Relaxed structures: ScSr on amorphous SiO2

The learned potential PET-MAD made the oxide and the electrode by melting and quenching. DFT then relaxed the atoms toward forces of 0.1 eV/Å.

A periodic stack of oxide and electrode (O68Sc15Si34Sr15), relaxed in r2SCAN:
132
Lattice="10.5 0 0 0 10.5 0 0 0 26.9396" pbc="T T T"
O 5.16 1.902 0.304
Si 9.437 7.869 1.07
O 3.079 0.729 1.258
O 7.988 8.562 1.279
Si 6.503 9.183 1.262
O 0.029 8.95 1.535
Si 5.671 1.664 1.818
O 6.377 0.209 1.894
O 9.758 6.537 1.953
O 5.641 8.135 2.131
O 0.977 0.651 2.448
O 6.376 3.026 2.428
Si 2.536 1.117 2.788
O 1.833 6.091 2.764
Si 0.061 9.918 2.805
O 4.367 1.985 2.895
O 4.143 4.697 2.879
O 0.009 4.273 3.106
Si 0.246 5.877 3.081
O 9.053 10.423 3.213
Si 5.062 3.466 3.36
O 1.965 2.513 3.522
Si 5.476 7.66 3.647
Si 3.147 5.76 3.665
O 3.968 7.145 3.833
O 3.104 0.021 3.884
Si 0.536 3.092 4.084
O 0.635 9.18 4.132
O 6.487 6.496 4.211
O 9.669 2.202 4.341
Si 8.863 0.805 4.555
O 10.441 6.453 4.552
O 5.838 8.935 4.596
O 7.299 1.05 4.904
O 5.401 3.615 4.902
O 2.766 5.176 5.107
Si 3.337 10.485 5.487
O 0.824 3.586 5.608
O 4.565 1.075 5.743
Si 0.501 9.645 5.683
O 9.643 0.067 5.802
Si 7.043 6.511 5.752
O 8.419 7.319 5.865
Si 9.996 6.898 6.049
O 1.812 0.034 6.12
Si 6.17 1.064 6.107
O 7.191 4.954 6.24
Si 5.527 8.875 6.201
O 3.927 9.147 6.245
Si 5.866 3.916 6.444
Si 2.256 4.216 6.403
O 0.295 8.27 6.511
O 5.977 7.385 6.692
O 6.538 2.452 6.892
O 6.357 10.118 6.887
Sr 9.263 3.524 7.055
O 10.114 5.772 7.152
O 4.889 4.566 7.452
Sr 5.114 5.971 9.348
Sr 0.644 5.905 9.375
Sr 8.504 9.574 9.664
Sr 2.295 9.679 10.205
Sr 8.188 2.93 11.19
Sr 3.105 2.685 11.917
Sc 7.989 6.615 12.092
Sc 0.074 8.161 12.422
Sr 5.624 9.368 12.39
Sc 2.922 6.643 12.469
Sc 0.239 4.765 12.975
Sc 5.561 4.902 13.165
Sc 0.306 0.756 13.613
Sc 2.527 9.05 14.317
Sr 7.193 1.734 14.678
Sc 8.453 8.612 14.778
Sc 2.892 4.808 14.912
Sc 8.227 5.312 14.895
Sc 5.369 7.166 15.104
Sc 0.451 6.801 15.175
Sc 2.977 1.451 15.381
Sc 0.272 3.211 15.74
Sc 0.487 10.072 16.524
Sr 5.484 4.18 17.218
Sr 5.619 10.029 17.739
Sr 2.488 7.218 17.952
Sr 8.765 6.971 18.163
Sr 8.678 1.773 18.502
Sr 2.087 2.25 18.78
Si 0.359 9.56 19.304
O 7.383 0.035 19.524
O 9.428 8.816 20.047
O 6.935 8.015 20.109
O 0.196 0.554 20.298
O 1.651 8.867 20.326
Si 7.93 9.36 20.428
O 5.251 5.983 20.807
O 2.704 6.53 20.81
O 4.338 8.488 20.784
Si 5.684 7.556 21.036
Si 2.757 8.143 21.202
O 1.177 2.567 21.445
O 3.328 4.059 21.473
Si 3.842 5.596 21.537
Si 0.524 1.08 21.768
O 7.778 9.629 22.048
Si 2.037 3.598 22.366
O 6.152 7.706 22.581
O 1.514 0.214 22.774
O 1.188 4.91 22.814
O 2.627 8.207 22.827
O 9.823 1.051 22.913
O 4.011 6.036 23.098
Si 7.057 8.863 23.276
O 2.476 2.828 23.712
Si 0.36 0.271 23.969
Si 3.286 7.226 23.954
O 10.188 6.532 24.223
O 6.054 9.787 24.171
Si 0.936 5.501 24.325
O 8.138 8.182 24.27
O 10.461 9.314 24.552
O 2.167 6.439 24.827
Si 9.618 7.928 24.855
O 4.209 8.082 24.961
O 0.741 1.363 25.119
Si 1.665 2.717 25.123
O 0.851 4.144 25.266
Si 5.019 9.432 25.379
O 3.958 0.132 25.702
O 2.771 2.491 26.269
O 9.608 7.617 26.433
O 5.904 9.187 26.708
Si 3.703 1.29 26.821
